Relaxed structures: Imm2 SrSi6N8(010) on P42/mnm SnO2(100)

2 cells of SrSi6N8(010) on 5 of SnO2(100), with [001] along [010]; the film is strained by +1.9% and −1.1% in the plane and −0.2% along its normal. The learned potential PET-MAD placed the film on the substrate, for up to three pairs of terminations. DFT then relaxed up to 6 Å on each side of the interface, with the rest of the substrate held and the rest of the film rigid, and the same atoms of each slab alone.

The interface (64 N, 80 O, 48 Si, 40 Sn and 8 Sr atoms), relaxed in r2SCAN+rVV10:
240
Lattice="0 4.7519 0 -16.0241 0 0 0 0 50.4" pbc="T T F"
O -12.82 1.725 6.676
O -9.615 1.725 6.676
O -6.41 1.725 6.676
O -3.206 1.725 6.676
O -0.001 1.725 6.676
Sn -14.423 2.321 7.71
Sn -11.218 2.321 7.71
Sn -8.013 2.321 7.71
Sn -4.808 2.321 7.71
Sn -1.603 2.321 7.71
O -12.819 3.425 8.569
O -9.614 3.425 8.569
O -6.41 3.425 8.569
O -3.205 3.425 8.569
O 0 3.425 8.569
O -14.423 0.973 9.227
O -11.218 0.973 9.227
O -8.013 0.973 9.227
O -4.809 0.973 9.227
O -1.604 0.973 9.227
Sn -12.821 0.005 10.112
Sn -9.616 0.005 10.112
Sn -6.411 0.005 10.112
Sn -3.206 0.005 10.112
Sn -0.001 0.005 10.112
O -14.423 3.822 11.019
O -11.218 3.822 11.019
O -8.013 3.822 11.019
O -4.809 3.822 11.019
O -1.604 3.822 11.019
O -12.819 1.451 11.571
O -9.614 1.451 11.571
O -6.41 1.451 11.571
O -3.205 1.451 11.571
O 0 1.451 11.571
Sn -14.422 2.376 12.484
Sn -11.217 2.376 12.484
Sn -8.012 2.376 12.484
Sn -4.807 2.376 12.484
Sn -1.602 2.376 12.484
O -12.819 3.3 13.407
O -9.614 3.3 13.407
O -6.41 3.3 13.407
O -3.205 3.3 13.407
O 0 3.3 13.407
O -14.422 0.923 13.936
O -11.217 0.923 13.936
O -8.012 0.923 13.936
O -4.807 0.923 13.936
O -1.602 0.923 13.936
Sn -12.819 0 14.86
Sn -9.614 0 14.86
Sn -6.41 0 14.86
Sn -3.205 0 14.86
Sn 0 0 14.86
O -14.422 3.828 15.783
O -11.217 3.828 15.783
O -8.012 3.828 15.783
O -4.807 3.828 15.783
O -1.602 3.828 15.783
O -12.819 1.452 16.312
O -9.614 1.452 16.312
O -6.41 1.452 16.312
O -3.205 1.452 16.312
O 0 1.452 16.312
Sn -14.422 2.376 17.236
Sn -11.217 2.376 17.236
Sn -8.012 2.376 17.236
Sn -4.807 2.376 17.236
Sn -1.602 2.376 17.236
O -12.819 3.3 18.159
O -9.614 3.3 18.159
O -6.41 3.3 18.159
O -3.205 3.3 18.159
O 0 3.3 18.159
O -14.422 0.923 18.688
O -11.217 0.923 18.688
O -8.012 0.923 18.688
O -4.807 0.923 18.688
O -1.602 0.923 18.688
Sn -12.819 0 19.612
Sn -9.614 0 19.612
Sn -6.41 0 19.612
Sn -3.205 0 19.612
Sn 0 0 19.612
O -8.013 3.855 20.544
O -4.806 3.855 20.544
O -14.422 3.837 20.579
O -11.197 3.855 20.579
O -1.622 3.855 20.579
O -12.778 1.488 20.966
O -0.041 1.487 20.967
O -9.614 1.464 21.085
O -6.41 1.46 21.058
O -3.206 1.465 21.085
Sn -14.421 2.301 21.976
Sn -11.223 2.394 22.019
Sn -8.038 2.395 21.951
Sn -4.781 2.395 21.952
Sn -1.596 2.394 22.018
O -6.41 3.272 22.843
O -9.569 3.31 23.033
O -3.251 3.31 23.033
O -12.813 2.88 23.135
O -0.006 2.878 23.134
O -14.422 0.704 23.288
O -7.93 0.968 23.443
O -4.888 0.968 23.445
O -11.147 0.87 23.46
O -1.674 0.87 23.459
Sn -6.41 4.67 24.204
Sn -9.554 0.194 24.425
Sn -3.265 0.194 24.426
Sn -15.965 1.163 24.632
Sn -12.879 1.163 24.633
O -7.857 3.878 25.326
O -4.964 3.88 25.331
O -16.011 4.072 25.419
O -12.835 4.072 25.424
O -14.422 1.756 25.731
N -8.942 1.569 26.195
N -3.879 1.569 26.2
N -11.731 1.729 26.306
N -1.09 1.73 26.302
N -10.29 4.091 26.312
N -2.531 4.092 26.312
Si -8.727 3.203 26.599
Si -4.093 3.204 26.603
Si -11.979 3.39 26.583
Si -0.841 3.39 26.58
Si -10.366 0.983 26.995
Si -2.453 0.984 26.996
Sr -14.42 0.82 27.923
N -8.065 3.55 28.091
N -4.749 3.554 28.097
N -12.563 3.742 28.114
N -0.252 3.74 28.109
Sr -6.407 0.897 28.248
Si -10.4 0.878 29.339
Si -2.41 0.878 29.339
Si -11.997 3.31 29.61
Si -8.772 3.283 29.595
Si -4.037 3.285 29.599
Si -0.813 3.308 29.607
N -10.367 3.979 29.867
N -2.442 3.979 29.868
N -11.829 1.619 29.975
N -8.937 1.594 29.952
N -3.873 1.595 29.953
N -0.981 1.618 29.974
N -15.867 3.977 30.898
N -12.96 3.979 30.908
N -7.826 3.983 30.878
N -4.977 3.984 30.89
N -14.418 1.605 31.038
N -6.405 1.603 31.035
Si -12.804 0.927 31.246
Si -0.005 0.922 31.244
Si -8.018 0.914 31.257
Si -4.792 0.92 31.26
Si -14.417 3.26 31.555
Si -6.405 3.26 31.555
N -8.708 1.232 32.74
N -0.696 1.232 32.74
N -12.117 1.264 32.74
N -4.104 1.264 32.74
Sr -10.423 3.339 32.739
Sr -2.411 3.339 32.739
Si -14.415 3.262 33.928
Si -6.403 3.262 33.928
Si -12.802 0.925 34.228
Si -8.022 0.92 34.232
Si -4.79 0.925 34.228
Si -0.01 0.92 34.232
N -14.418 1.608 34.458
N -6.406 1.608 34.458
N -15.862 3.978 34.577
N -12.965 3.979 34.571
N -7.85 3.978 34.577
N -4.953 3.979 34.571
N -11.857 1.601 35.528
N -8.961 1.601 35.535
N -3.845 1.601 35.528
N -0.949 1.601 35.535
N -10.41 3.981 35.648
N -2.398 3.981 35.648
Si -12.026 3.296 35.874
Si -8.794 3.298 35.876
Si -4.014 3.296 35.874
Si -0.782 3.298 35.876
Si -10.411 0.884 36.18
Si -2.399 0.884 36.18
Sr -14.429 0.963 37.364
Sr -6.417 0.963 37.364
N -12.714 3.607 37.365
N -8.111 3.64 37.365
N -4.702 3.607 37.365
N -0.099 3.64 37.365
Si -10.409 0.886 38.553
Si -2.397 0.886 38.553
Si -8.798 3.306 38.849
Si -0.786 3.306 38.849
Si -12.023 3.301 38.852
Si -4.011 3.301 38.852
N -10.411 3.985 39.085
N -2.399 3.985 39.085
N -11.852 1.606 39.201
N -8.961 1.609 39.19
N -3.84 1.606 39.201
N -0.949 1.609 39.19
N -15.863 3.978 40.148
N -7.851 3.978 40.148
N -12.969 3.975 40.152
N -4.957 3.975 40.152
N -14.415 1.595 40.291
N -6.403 1.595 40.291
Si -12.788 0.916 40.476
Si -8.031 0.918 40.472
Si -4.776 0.916 40.476
Si -0.019 0.918 40.472
Si -14.417 3.263 40.828
Si -6.405 3.263 40.828
N -12.054 1.246 41.987
N -8.765 1.245 41.983
N -4.042 1.246 41.987
N -0.753 1.245 41.983
Sr -10.415 3.356 42.07
Sr -2.403 3.356 42.07
Si -15.843 0.656 43.21
Si -12.988 0.657 43.214
Si -7.831 0.656 43.21
Si -4.976 0.657 43.214
Si -14.417 3.217 43.254
Si -6.405 3.217 43.254
N -14.416 1.517 43.611
N -6.404 1.517 43.611
N -15.94 3.865 43.732
N -12.89 3.863 43.727
N -7.928 3.865 43.732
N -4.878 3.863 43.727

The strained slab of Imm2 SrSi6N8(010) alone (64 N, 48 Si and 8 Sr atoms), relaxed in r2SCAN+rVV10:
120
Lattice="0 4.7519 0 -16.0241 0 0 0 0 30.72" pbc="T T F"
N -11.938 1.487 6.683
N -8.894 1.486 6.677
N -3.925 1.487 6.683
N -0.882 1.486 6.677
N -10.415 3.898 6.817
N -2.404 3.898 6.817
Si -10.415 0.848 7.173
Si -2.403 0.848 7.173
Si -11.848 3.034 7.187
Si -8.982 3.034 7.182
Si -3.836 3.034 7.187
Si -0.97 3.034 7.182
Sr -14.42 0.994 8.298
Sr -6.408 0.994 8.298
N -12.783 3.621 8.422
N -8.043 3.618 8.415
N -4.771 3.621 8.422
N -0.031 3.618 8.415
Si -10.411 0.888 9.571
Si -2.398 0.888 9.571
Si -12.043 3.301 9.926
Si -8.777 3.3 9.922
Si -4.031 3.301 9.926
Si -0.765 3.3 9.922
N -10.41 3.973 10.111
N -2.398 3.973 10.111
N -11.856 1.609 10.258
N -8.964 1.608 10.257
N -3.844 1.609 10.258
N -0.952 1.608 10.257
N -15.86 3.987 11.21
N -12.966 3.988 11.221
N -7.848 3.987 11.21
N -4.954 3.988 11.221
N -14.417 1.613 11.331
N -6.405 1.613 11.331
Si -12.8 0.936 11.556
Si -8.021 0.931 11.554
Si -4.788 0.936 11.556
Si -0.009 0.931 11.554
Si -14.417 3.267 11.862
Si -6.405 3.267 11.862
N -8.707 1.238 13.047
N -0.695 1.238 13.047
N -12.116 1.271 13.047
N -4.104 1.271 13.047
Sr -10.422 3.346 13.046
Sr -2.41 3.346 13.046
Si -14.415 3.269 14.235
Si -6.403 3.269 14.235
Si -12.801 0.932 14.536
Si -8.021 0.927 14.539
Si -4.789 0.932 14.536
Si -0.009 0.927 14.539
N -14.418 1.615 14.765
N -6.406 1.615 14.765
N -15.861 3.984 14.884
N -12.964 3.986 14.878
N -7.849 3.984 14.884
N -4.952 3.986 14.878
N -11.856 1.608 15.836
N -8.961 1.608 15.842
N -3.844 1.608 15.836
N -0.949 1.608 15.842
N -10.41 3.988 15.956
N -2.397 3.988 15.956
Si -12.026 3.303 16.181
Si -8.793 3.305 16.183
Si -4.014 3.303 16.181
Si -0.781 3.305 16.183
Si -10.411 0.891 16.487
Si -2.399 0.891 16.487
Sr -14.428 0.97 17.671
Sr -6.416 0.97 17.671
N -12.713 3.614 17.672
N -8.11 3.647 17.672
N -4.701 3.614 17.672
N -0.098 3.647 17.672
Si -10.409 0.893 18.86
Si -2.397 0.893 18.86
Si -12.022 3.308 19.159
Si -8.798 3.313 19.157
Si -4.01 3.308 19.159
Si -0.785 3.313 19.157
N -10.41 3.991 19.392
N -2.398 3.991 19.392
N -11.852 1.613 19.508
N -8.96 1.615 19.497
N -3.84 1.613 19.508
N -0.948 1.615 19.497
N -15.863 3.984 20.455
N -12.968 3.982 20.459
N -7.851 3.984 20.455
N -4.956 3.982 20.459
N -14.415 1.602 20.599
N -6.403 1.602 20.599
Si -12.787 0.923 20.783
Si -8.03 0.925 20.779
Si -4.775 0.923 20.783
Si -0.018 0.925 20.779
Si -14.417 3.27 21.136
Si -6.405 3.27 21.136
N -12.054 1.253 22.294
N -8.765 1.252 22.291
N -4.042 1.253 22.294
N -0.752 1.252 22.291
Sr -10.414 3.363 22.377
Sr -2.402 3.363 22.377
Si -15.843 0.662 23.518
Si -12.987 0.663 23.521
Si -7.831 0.662 23.518
Si -4.975 0.663 23.521
Si -14.416 3.224 23.561
Si -6.404 3.224 23.561
N -14.415 1.524 23.918
N -6.403 1.524 23.918
N -15.94 3.872 24.039
N -12.89 3.869 24.035
N -7.928 3.872 24.039
N -4.878 3.869 24.035
